Relaxed structures from a DFT study of H at the coincidence interface of Ru(0001) with Ta-terminated WC-type TaN(0001)

They can include metastable forms and reference structures, such as a clean host or a free molecule. Learned potentials proposed many of the starting structures, and made any amorphous part.

A periodic cell (HN39Ru96Ta52), relaxed in r2SCAN with the first 42 atoms held:
188
Lattice="10.8172 0 0 -5.4086 9.368 0 -5.4086 3.1227 23.8692" pbc="T T T"
Ru -0.046 1.542 0.071
Ru 8.016 1.461 0.108
Ru 2.66 1.69 0.108
Ru -1.348 3.868 0.1
Ru 1.404 4 0.096
Ru -2.651 6.147 0.096
Ru -0.004 6.244 0.089
Ru 5.537 6.213 0.108
Ru 2.725 6.268 0.1
Ru -4.056 8.632 0.071
Ru -1.39 8.596 0.1
Ru 1.235 8.585 0.096
Ru 4.089 8.559 0.071
Ru 5.303 1.584 0.248
Ru 6.787 3.802 0.248
Ru 4.124 3.978 0.248
N 0.848 2.87 20.222
N -6.237 6.509 20.219
N -3.352 7.193 20.222
N 2.492 8.669 20.222
N -5.413 9.367 20.196
N -2.526 10.082 20.219
N -7.475 11.509 20.219
N 3.747 3.616 20.254
N -4.156 4.309 20.254
N -1.231 5.017 20.259
N 1.672 5.795 20.259
N -0.453 7.92 20.259
N 0.396 10.807 20.254
Ta 5.404 3.121 21.706
Ta -2.441 3.787 21.707
Ta 0.52 4.522 21.709
Ta 3.342 5.363 21.707
Ta -4.619 5.99 21.709
Ta -1.757 6.651 21.709
Ta 1.225 7.559 21.709
Ta -6.657 8.221 21.673
Ta -3.798 8.862 21.673
Ta -0.914 9.583 21.707
Ta -8.734 10.367 21.709
Ta -5.783 11.017 21.673
Ta -2.886 11.743 21.709
Ru -0.005 4.676 2.22
Ru -1.36 7.028 2.221
Ru 1.354 7.025 2.221
Ru -5.413 9.365 2.237
Ru -1.382 2.303 2.251
Ru 1.317 2.348 2.261
Ru 6.751 2.296 2.32
Ru 4.017 2.367 2.32
Ru -2.695 4.662 2.27
Ru 2.711 4.702 2.269
Ru 5.447 4.699 2.321
Ru -4.038 7.046 2.262
Ru 4.097 7.02 2.251
Ru 2.709 9.335 2.262
Ru -2.727 9.406 2.25
Ru -0.027 9.364 2.269
Ru -0.003 6.241 4.342
Ru 8.111 1.537 4.382
Ru -0.013 1.555 4.37
Ru 2.683 1.567 4.381
Ru 5.395 1.555 4.407
Ru -1.357 3.889 4.363
Ru 1.343 3.904 4.361
Ru 4.057 3.911 4.408
Ru 6.765 3.891 4.408
Ru -2.7 6.244 4.361
Ru 2.711 6.245 4.363
Ru 5.422 6.254 4.383
Ru -4.056 8.594 4.37
Ru -1.363 8.589 4.362
Ru 1.347 8.575 4.36
Ru 4.06 8.576 4.371
Ru -1.367 2.326 6.533
Ru 1.332 2.334 6.539
Ru 4.047 2.334 6.545
Ru 6.765 2.335 6.545
Ru -2.712 4.692 6.521
Ru -0.02 4.669 6.499
Ru 2.693 4.67 6.522
Ru 5.406 4.687 6.544
Ru -4.053 7.039 6.538
Ru -1.354 7.042 6.499
Ru 1.367 7.012 6.5
Ru 4.07 7.017 6.534
Ru 2.713 9.35 6.539
Ru -5.412 9.364 6.532
Ru -2.71 9.38 6.533
Ru 0.01 9.363 6.522
Ru -1.403 3.889 8.618
Ru 1.31 3.883 8.62
Ru -0.002 6.24 8.562
Ru 2.735 6.203 8.62
Ru -2.699 6.282 8.619
Ru -1.338 8.628 8.619
Ru 1.382 8.555 8.62
Ru -0.032 1.546 8.661
Ru 8.107 1.523 8.67
Ru 2.675 1.575 8.669
Ru 5.416 1.555 8.662
Ru 4.048 3.89 8.662
Ru 6.754 3.908 8.662
Ru 5.438 6.254 8.669
Ru -4.053 8.613 8.66
Ru 4.079 8.562 8.66
Ru -0.101 4.709 10.644
Ru 1.374 6.919 10.645
Ru -1.279 7.09 10.642
Ru -1.437 2.348 10.82
Ru 1.239 2.388 10.834
Ru 4.093 2.353 10.814
Ru 6.724 2.363 10.814
Ru 2.659 4.595 10.766
Ru 5.4 4.637 10.813
Ru -2.757 4.758 10.765
Ru 4.089 6.944 10.821
Ru -3.957 7.091 10.832
Ru 2.713 9.24 10.835
Ru -5.41 9.363 10.838
Ru -2.655 9.429 10.821
Ru 0.092 9.365 10.768
H -0.004 6.244 12.694
Ta 2.536 2.357 13.072
Ta 5.405 3.122 13.094
Ta -2.435 3.801 13.075
Ta 0.526 4.472 13.085
Ta 3.326 5.358 13.075
Ta -4.641 5.987 13.072
Ta -1.804 6.671 13.084
Ta 1.266 7.588 13.085
Ta -6.651 8.219 13.09
Ta -3.802 8.867 13.09
Ta -0.903 9.572 13.076
Ta 2.092 10.386 13.071
Ta -5.786 11.01 13.09
N 3.747 3.611 14.533
N -4.159 4.312 14.533
N -1.242 5.014 14.539
N 1.68 5.787 14.54
N -0.45 7.931 14.539
N 0.4 10.808 14.533
N -2.063 2.145 14.562
N 0.851 2.865 14.555
N 4.575 6.51 14.562
N -3.358 7.192 14.555
N 2.494 8.674 14.555
N -5.413 9.366 14.583
N -2.524 10.076 14.562
Ta 2.497 2.404 15.957
Ta 5.405 3.121 15.956
Ta -2.495 3.835 15.954
Ta 0.421 4.566 15.953
Ta 3.328 5.291 15.955
Ta -4.581 5.997 15.956
Ta -1.67 6.715 15.953
Ta 1.237 7.45 15.954
Ta -6.663 8.17 15.962
Ta -3.752 8.882 15.962
Ta -0.845 9.605 15.955
Ta 2.071 10.33 15.956
Ta -5.824 11.047 15.962
N 0.836 2.889 17.391
N 3.743 3.608 17.394
N -4.16 4.317 17.394
N -1.245 5.04 17.392
N 1.659 5.771 17.392
N -6.244 6.484 17.391
N -3.33 7.194 17.391
N -0.426 7.921 17.392
N 2.481 8.649 17.391
N -5.413 9.367 17.388
N -2.5 10.088 17.391
N 0.405 10.807 17.394
N -7.494 11.528 17.391
Ta 5.405 3.121 18.834
Ta -2.493 3.835 18.829
Ta 0.421 4.567 18.833
Ta 3.326 5.293 18.829
Ta -4.577 5.997 18.826
Ta -1.669 6.715 18.833
Ta 1.236 7.45 18.833
Ta -6.664 8.169 18.815
Ta -3.749 8.881 18.815
Ta -0.846 9.604 18.829
Ta -8.748 10.327 18.826
Ta -5.824 11.049 18.815
Ta -2.913 11.775 18.826

A periodic cell (HN39Ru96Ta52), relaxed in r2SCAN with the first 42 atoms held:
188
Lattice="10.8172 0 0 -5.4086 9.368 0 -5.4086 3.1227 23.8692" pbc="T T T"
Ru -0.046 1.542 0.071
Ru 8.016 1.461 0.108
Ru 2.66 1.69 0.108
Ru -1.348 3.868 0.1
Ru 1.404 4 0.096
Ru -2.651 6.147 0.096
Ru -0.004 6.244 0.089
Ru 5.537 6.213 0.108
Ru 2.725 6.268 0.1
Ru -4.056 8.632 0.071
Ru -1.39 8.596 0.1
Ru 1.235 8.585 0.096
Ru 4.089 8.559 0.071
Ru 5.303 1.584 0.248
Ru 6.787 3.802 0.248
Ru 4.124 3.978 0.248
N 0.848 2.87 20.222
N -6.237 6.509 20.219
N -3.352 7.193 20.222
N 2.492 8.669 20.222
N -5.413 9.367 20.196
N -2.526 10.082 20.219
N -7.475 11.509 20.219
N 3.747 3.616 20.254
N -4.156 4.309 20.254
N -1.231 5.017 20.259
N 1.672 5.795 20.259
N -0.453 7.92 20.259
N 0.396 10.807 20.254
Ta 5.404 3.121 21.706
Ta -2.441 3.787 21.707
Ta 0.52 4.522 21.709
Ta 3.342 5.363 21.707
Ta -4.619 5.99 21.709
Ta -1.757 6.651 21.709
Ta 1.225 7.559 21.709
Ta -6.657 8.221 21.673
Ta -3.798 8.862 21.673
Ta -0.914 9.583 21.707
Ta -8.734 10.367 21.709
Ta -5.783 11.017 21.673
Ta -2.886 11.743 21.709
Ru -1.382 2.302 2.25
Ru -0.005 4.676 2.22
Ru -1.36 7.027 2.221
Ru 1.354 7.024 2.22
Ru -5.413 9.364 2.24
Ru 1.317 2.347 2.261
Ru 6.751 2.294 2.32
Ru 4.017 2.366 2.321
Ru -2.695 4.661 2.27
Ru 2.711 4.701 2.27
Ru 5.447 4.698 2.321
Ru -4.038 7.045 2.262
Ru 4.097 7.019 2.25
Ru 2.708 9.334 2.263
Ru -2.727 9.405 2.25
Ru -0.027 9.363 2.27
Ru -0.003 6.239 4.342
Ru 8.11 1.535 4.382
Ru -0.013 1.553 4.37
Ru 2.683 1.565 4.381
Ru 5.394 1.552 4.408
Ru -1.357 3.888 4.362
Ru 1.343 3.903 4.36
Ru 4.056 3.909 4.408
Ru 6.765 3.889 4.408
Ru -2.7 6.242 4.362
Ru 2.709 6.244 4.363
Ru 5.422 6.252 4.383
Ru -4.056 8.592 4.371
Ru -1.364 8.586 4.364
Ru 1.346 8.572 4.362
Ru 4.06 8.573 4.371
Ru -1.369 2.323 6.53
Ru 1.333 2.333 6.533
Ru 4.047 2.331 6.547
Ru 6.763 2.331 6.545
Ru -2.712 4.689 6.524
Ru -0.019 4.668 6.499
Ru 2.694 4.669 6.526
Ru 5.406 4.685 6.545
Ru -4.05 7.034 6.538
Ru -1.352 7.037 6.505
Ru 1.365 7.007 6.504
Ru 4.07 7.013 6.534
Ru 2.71 9.344 6.537
Ru -5.413 9.36 6.533
Ru -2.709 9.376 6.534
Ru 0.008 9.359 6.526
Ru -1.405 3.886 8.614
Ru 1.312 3.879 8.617
Ru -0.002 6.234 8.572
Ru 2.735 6.205 8.623
Ru -2.694 6.281 8.624
Ru 1.381 8.546 8.623
Ru -1.34 8.62 8.625
Ru -0.03 1.537 8.653
Ru 8.099 1.512 8.663
Ru 2.674 1.573 8.668
Ru 5.415 1.551 8.663
Ru 4.05 3.886 8.664
Ru 6.753 3.904 8.662
Ru 5.442 6.25 8.669
Ru -4.054 8.609 8.657
Ru 4.077 8.557 8.659
Ru -0.104 4.714 10.648
Ru 1.374 6.883 10.681
Ru -1.251 7.094 10.676
Ru -1.452 2.312 10.763
Ru 4.095 2.344 10.817
Ru 1.254 2.378 10.808
Ru 6.727 2.363 10.817
Ru 2.662 4.592 10.765
Ru 5.399 4.633 10.816
Ru -2.757 4.756 10.764
Ru 4.101 6.944 10.815
Ru -3.955 7.088 10.819
Ru 2.71 9.232 10.829
Ru -2.661 9.429 10.817
Ru 0.093 9.36 10.769
Ru -5.411 9.361 10.852
H -0.761 3.355 12.34
Ta 2.513 2.371 13.073
Ta 5.386 3.118 13.095
Ta -2.487 3.814 13.096
Ta 0.56 4.585 13.091
Ta 3.344 5.371 13.07
Ta -4.63 6.001 13.071
Ta -1.763 6.649 13.082
Ta 1.215 7.578 13.079
Ta -6.667 8.218 13.091
Ta -3.797 8.857 13.09
Ta -0.916 9.583 13.073
Ta 2.09 10.376 13.071
Ta -5.77 10.989 13.101
N 3.745 3.619 14.533
N -4.155 4.311 14.528
N -1.23 5.033 14.533
N 1.671 5.812 14.534
N -0.456 7.921 14.529
N 0.394 10.811 14.532
N -2.065 2.149 14.562
N 0.853 2.877 14.556
N 4.574 6.517 14.565
N -3.358 7.195 14.561
N 2.49 8.678 14.561
N -5.415 9.371 14.574
N -2.529 10.08 14.56
Ta 2.494 2.411 15.955
Ta 5.403 3.124 15.956
Ta -2.494 3.838 15.959
Ta 0.42 4.572 15.954
Ta 3.328 5.298 15.955
Ta -4.58 6.003 15.957
Ta -1.672 6.72 15.953
Ta 1.235 7.458 15.954
Ta -6.666 8.174 15.963
Ta -3.752 8.885 15.962
Ta -0.85 9.609 15.953
Ta 2.068 10.333 15.956
Ta -5.824 11.054 15.962
N 0.834 2.894 17.39
N 3.742 3.612 17.392
N -4.161 4.319 17.393
N -1.246 5.041 17.393
N 1.66 5.775 17.393
N -6.244 6.486 17.391
N -3.331 7.197 17.391
N -0.428 7.926 17.393
N 2.481 8.653 17.391
N -5.413 9.37 17.388
N -2.502 10.092 17.39
N 0.403 10.81 17.392
N -7.495 11.531 17.39
Ta 5.404 3.123 18.833
Ta -2.494 3.836 18.83
Ta 0.421 4.569 18.834
Ta 3.326 5.294 18.829
Ta -4.577 5.999 18.827
Ta -1.669 6.716 18.834
Ta 1.235 7.452 18.834
Ta -6.665 8.171 18.815
Ta -3.75 8.883 18.815
Ta -0.846 9.606 18.829
Ta -8.749 10.329 18.827
Ta -5.824 11.051 18.815
Ta -2.913 11.777 18.826

A periodic cell (HN39Ru96Ta52), relaxed in r2SCAN with the first 42 atoms held:
188
Lattice="10.8172 0 0 -5.4086 9.368 0 -5.4086 3.1227 23.8692" pbc="T T T"
Ru -0.046 1.542 0.071
Ru 8.016 1.461 0.108
Ru 2.66 1.69 0.108
Ru -1.348 3.868 0.1
Ru 1.404 4 0.096
Ru -2.651 6.147 0.096
Ru -0.004 6.244 0.089
Ru 5.537 6.213 0.108
Ru 2.725 6.268 0.1
Ru -4.056 8.632 0.071
Ru -1.39 8.596 0.1
Ru 1.235 8.585 0.096
Ru 4.089 8.559 0.071
Ru 5.303 1.584 0.248
Ru 6.787 3.802 0.248
Ru 4.124 3.978 0.248
N 0.848 2.87 20.222
N -6.237 6.509 20.219
N -3.352 7.193 20.222
N 2.492 8.669 20.222
N -5.413 9.367 20.196
N -2.526 10.082 20.219
N -7.475 11.509 20.219
N 3.747 3.616 20.254
N -4.156 4.309 20.254
N -1.231 5.017 20.259
N 1.672 5.795 20.259
N -0.453 7.92 20.259
N 0.396 10.807 20.254
Ta 5.404 3.121 21.706
Ta -2.441 3.787 21.707
Ta 0.52 4.522 21.709
Ta 3.342 5.363 21.707
Ta -4.619 5.99 21.709
Ta -1.757 6.651 21.709
Ta 1.225 7.559 21.709
Ta -6.657 8.221 21.673
Ta -3.798 8.862 21.673
Ta -0.914 9.583 21.707
Ta -8.734 10.367 21.709
Ta -5.783 11.017 21.673
Ta -2.886 11.743 21.709
Ru -0.009 4.674 2.22
Ru -1.364 7.025 2.221
Ru 1.35 7.023 2.221
Ru -5.417 9.363 2.24
Ru -2.731 9.404 2.25
Ru -1.386 2.301 2.251
Ru 1.314 2.346 2.261
Ru 6.747 2.294 2.321
Ru 4.013 2.365 2.321
Ru -2.699 4.66 2.271
Ru 2.707 4.7 2.27
Ru 5.443 4.698 2.322
Ru -4.042 7.044 2.262
Ru 4.094 7.018 2.251
Ru 2.704 9.332 2.261
Ru -0.031 9.362 2.27
Ru -0.01 6.236 4.343
Ru 8.104 1.533 4.381
Ru -0.019 1.553 4.37
Ru 2.676 1.564 4.382
Ru 5.387 1.551 4.406
Ru -1.363 3.887 4.364
Ru 1.336 3.901 4.362
Ru 4.049 3.908 4.409
Ru 6.758 3.887 4.41
Ru -2.707 6.24 4.362
Ru 2.703 6.242 4.364
Ru 5.415 6.25 4.384
Ru -4.063 8.591 4.371
Ru -1.371 8.584 4.363
Ru 1.34 8.57 4.361
Ru 4.053 8.571 4.371
Ru -1.379 2.321 6.53
Ru 1.322 2.331 6.54
Ru 4.036 2.328 6.545
Ru 6.753 2.328 6.545
Ru -2.721 4.685 6.525
Ru -0.032 4.663 6.504
Ru 2.683 4.666 6.527
Ru 5.396 4.681 6.546
Ru -4.062 7.033 6.537
Ru -1.364 7.034 6.501
Ru 1.353 7.002 6.503
Ru 4.057 7.009 6.536
Ru 2.698 9.342 6.534
Ru -5.422 9.36 6.531
Ru -2.721 9.374 6.533
Ru -0.003 9.357 6.522
Ru -1.415 3.876 8.622
Ru 1.293 3.879 8.626
Ru -0.018 6.227 8.572
Ru 2.719 6.2 8.626
Ru -2.711 6.276 8.621
Ru 1.361 8.537 8.614
Ru -1.355 8.617 8.616
Ru -0.044 1.541 8.658
Ru 5.401 1.546 8.661
Ru 8.088 1.514 8.661
Ru 2.661 1.572 8.669
Ru 4.036 3.882 8.663
Ru 6.738 3.896 8.664
Ru 5.427 6.247 8.669
Ru 4.067 8.549 8.654
Ru -4.069 8.609 8.657
Ru -0.147 4.709 10.68
Ru 1.351 6.872 10.685
Ru -1.276 7.093 10.664
Ru -1.456 2.332 10.808
Ru 4.08 2.341 10.812
Ru 1.227 2.385 10.831
Ru 6.702 2.354 10.819
Ru 2.65 4.586 10.766
Ru 5.377 4.628 10.817
Ru -2.777 4.75 10.762
Ru 4.086 6.932 10.821
Ru -3.972 7.083 10.818
Ru 2.67 9.217 10.776
Ru -5.414 9.354 10.846
Ru -2.675 9.426 10.811
Ru 0.072 9.351 10.762
H -7.028 9.905 12.174
Ta 2.54 2.378 13.073
Ta 5.413 3.133 13.093
Ta -2.413 3.796 13.071
Ta 0.538 4.553 13.079
Ta 3.339 5.364 13.073
Ta -4.614 5.997 13.072
Ta -1.747 6.646 13.076
Ta 1.227 7.57 13.081
Ta -6.648 8.201 13.104
Ta -3.792 8.862 13.09
Ta -0.91 9.58 13.069
Ta 2.082 10.389 13.084
Ta -5.728 11.059 13.117
N 3.756 3.621 14.534
N -4.147 4.314 14.531
N -1.215 5.027 14.53
N 1.677 5.809 14.534
N -0.446 7.92 14.526
N 0.412 10.811 14.525
N -2.052 2.154 14.565
N 0.864 2.88 14.563
N 4.582 6.521 14.557
N -3.349 7.194 14.556
N 2.501 8.679 14.561
N -5.402 9.376 14.579
N -2.518 10.081 14.559
Ta 2.505 2.411 15.957
Ta 5.412 3.126 15.954
Ta -2.486 3.839 15.954
Ta 0.429 4.574 15.954
Ta 3.335 5.299 15.954
Ta -4.571 6.002 15.955
Ta -1.664 6.72 15.951
Ta 1.243 7.457 15.953
Ta -6.657 8.177 15.965
Ta -3.744 8.886 15.961
Ta -0.841 9.608 15.951
Ta 2.078 10.334 15.958
Ta -5.816 11.055 15.968
N 0.842 2.894 17.393
N 3.749 3.612 17.393
N -4.155 4.32 17.392
N -1.241 5.043 17.393
N 1.666 5.776 17.393
N -6.238 6.487 17.391
N -3.325 7.197 17.39
N -0.423 7.926 17.392
N 2.487 8.653 17.391
N -5.408 9.37 17.39
N -2.495 10.092 17.39
N 0.409 10.81 17.392
N -7.49 11.531 17.392
Ta 5.407 3.123 18.833
Ta -2.49 3.837 18.829
Ta 0.423 4.57 18.834
Ta 3.329 5.295 18.829
Ta -4.574 5.999 18.826
Ta -1.666 6.716 18.833
Ta 1.238 7.452 18.834
Ta -6.662 8.171 18.816
Ta -3.747 8.883 18.815
Ta -0.843 9.606 18.828
Ta -8.746 10.329 18.827
Ta -5.821 11.052 18.816
Ta -2.91 11.777 18.827

A periodic cell (HN39Ru96Ta52), relaxed in r2SCAN with the first 42 atoms held:
188
Lattice="10.8172 0 0 -5.4086 9.368 0 -5.4086 3.1227 23.8692" pbc="T T T"
Ru -0.046 1.542 0.071
Ru 8.016 1.461 0.108
Ru 2.66 1.69 0.108
Ru -1.348 3.868 0.1
Ru 1.404 4 0.096
Ru -2.651 6.147 0.096
Ru -0.004 6.244 0.089
Ru 5.537 6.213 0.108
Ru 2.725 6.268 0.1
Ru -4.056 8.632 0.071
Ru -1.39 8.596 0.1
Ru 1.235 8.585 0.096
Ru 4.089 8.559 0.071
Ru 5.303 1.584 0.248
Ru 6.787 3.802 0.248
Ru 4.124 3.978 0.248
N 0.848 2.87 20.222
N -6.237 6.509 20.219
N -3.352 7.193 20.222
N 2.492 8.669 20.222
N -5.413 9.367 20.196
N -2.526 10.082 20.219
N -7.475 11.509 20.219
N 3.747 3.616 20.254
N -4.156 4.309 20.254
N -1.231 5.017 20.259
N 1.672 5.795 20.259
N -0.453 7.92 20.259
N 0.396 10.807 20.254
Ta 5.404 3.121 21.706
Ta -2.441 3.787 21.707
Ta 0.52 4.522 21.709
Ta 3.342 5.363 21.707
Ta -4.619 5.99 21.709
Ta -1.757 6.651 21.709
Ta 1.225 7.559 21.709
Ta -6.657 8.221 21.673
Ta -3.798 8.862 21.673
Ta -0.914 9.583 21.707
Ta -8.734 10.367 21.709
Ta -5.783 11.017 21.673
Ta -2.886 11.743 21.709
Ru -1.378 2.308 2.25
Ru -0.002 4.681 2.22
Ru -1.357 7.032 2.221
Ru 1.357 7.03 2.22
Ru 4.101 7.025 2.25
Ru -5.409 9.37 2.238
Ru 6.755 2.3 2.32
Ru 1.321 2.353 2.261
Ru 4.021 2.371 2.321
Ru -2.692 4.666 2.27
Ru 2.715 4.707 2.269
Ru 5.451 4.704 2.321
Ru -4.034 7.051 2.26
Ru 2.712 9.34 2.261
Ru -2.723 9.411 2.251
Ru -0.023 9.368 2.269
Ru 0.003 6.25 4.34
Ru 8.118 1.546 4.382
Ru -0.007 1.564 4.371
Ru 2.689 1.574 4.379
Ru 5.402 1.562 4.408
Ru -1.35 3.898 4.364
Ru 1.348 3.913 4.36
Ru 4.064 3.919 4.405
Ru 6.773 3.899 4.407
Ru -2.693 6.253 4.362
Ru 2.717 6.255 4.362
Ru 5.43 6.262 4.379
Ru -4.049 8.602 4.371
Ru -1.357 8.597 4.362
Ru 1.354 8.584 4.362
Ru 4.067 8.585 4.37
Ru -1.357 2.34 6.534
Ru 1.343 2.349 6.534
Ru 4.056 2.344 6.54
Ru 6.776 2.348 6.545
Ru -2.7 4.705 6.526
Ru -0.009 4.687 6.499
Ru 2.704 4.683 6.517
Ru 5.42 4.701 6.542
Ru -4.04 7.05 6.536
Ru 1.373 7.025 6.499
Ru 4.084 7.03 6.531
Ru -1.343 7.055 6.506
Ru -5.401 9.376 6.532
Ru -2.699 9.392 6.536
Ru 0.019 9.375 6.525
Ru 2.722 9.363 6.536
Ru -1.384 3.907 8.62
Ru 1.309 3.899 8.618
Ru 4.074 3.896 8.648
Ru 2.748 6.232 8.606
Ru -2.681 6.302 8.626
Ru 0.01 6.258 8.574
Ru -1.332 8.642 8.627
Ru 1.395 8.569 8.619
Ru 8.117 1.536 8.67
Ru -0.018 1.563 8.657
Ru 2.686 1.592 8.667
Ru 5.429 1.574 8.66
Ru 6.767 3.923 8.662
Ru 5.457 6.267 8.667
Ru -4.04 8.629 8.661
Ru 4.092 8.58 8.655
Ru 2.707 4.65 10.668
Ru -0.117 4.745 10.673
Ru 1.396 6.923 10.663
Ru -1.233 7.126 10.687
Ru -1.426 2.363 10.811
Ru 1.251 2.4 10.806
Ru 4.115 2.356 10.813
Ru 6.745 2.386 10.818
Ru 5.404 4.649 10.818
Ru -2.739 4.774 10.766
Ru 4.109 6.961 10.811
Ru -3.949 7.106 10.82
Ru 2.725 9.259 10.825
Ru -5.396 9.385 10.846
Ru 0.109 9.391 10.763
Ru -2.662 9.459 10.832
H 2.175 4.087 12.391
Ta 2.519 2.296 13.092
Ta 5.381 3.113 13.095
Ta -2.458 3.784 13.074
Ta 0.457 4.539 13.108
Ta 3.352 5.406 13.084
Ta -4.626 5.991 13.07
Ta -1.766 6.637 13.08
Ta 1.202 7.547 13.08
Ta -6.669 8.228 13.089
Ta -3.808 8.841 13.094
Ta -0.908 9.555 13.071
Ta 2.079 10.362 13.072
Ta -5.786 11.017 13.089
N 3.742 3.602 14.538
N -4.166 4.303 14.531
N -1.234 5.011 14.531
N 1.657 5.797 14.533
N -0.462 7.904 14.536
N 0.388 10.799 14.531
N -2.071 2.139 14.56
N 0.842 2.855 14.564
N 4.565 6.508 14.556
N -3.362 7.183 14.564
N 2.481 8.669 14.557
N -5.421 9.361 14.578
N -2.534 10.063 14.563
Ta 2.49 2.399 15.961
Ta 5.398 3.115 15.956
Ta -2.501 3.827 15.955
Ta 0.416 4.559 15.959
Ta 3.321 5.287 15.955
Ta -4.584 5.992 15.956
Ta -1.676 6.709 15.956
Ta 1.23 7.446 15.954
Ta -6.671 8.167 15.961
Ta -3.759 8.873 15.964
Ta -0.852 9.598 15.955
Ta 2.063 10.323 15.955
Ta -5.83 11.043 15.962
N 0.832 2.886 17.393
N 3.739 3.606 17.393
N -4.165 4.313 17.393
N -1.25 5.034 17.395
N 1.657 5.767 17.394
N -6.248 6.48 17.39
N -3.334 7.19 17.392
N -0.431 7.918 17.394
N 2.477 8.646 17.391
N -5.417 9.363 17.389
N -2.504 10.084 17.392
N 0.4 10.803 17.393
N -7.5 11.524 17.391
Ta 5.402 3.119 18.834
Ta -2.495 3.833 18.829
Ta 0.418 4.565 18.835
Ta 3.325 5.291 18.829
Ta -4.579 5.995 18.827
Ta -1.671 6.712 18.834
Ta 1.234 7.448 18.834
Ta -6.667 8.167 18.815
Ta -3.752 8.88 18.816
Ta -0.848 9.602 18.83
Ta -8.751 10.325 18.826
Ta -5.827 11.047 18.816
Ta -2.915 11.773 18.828
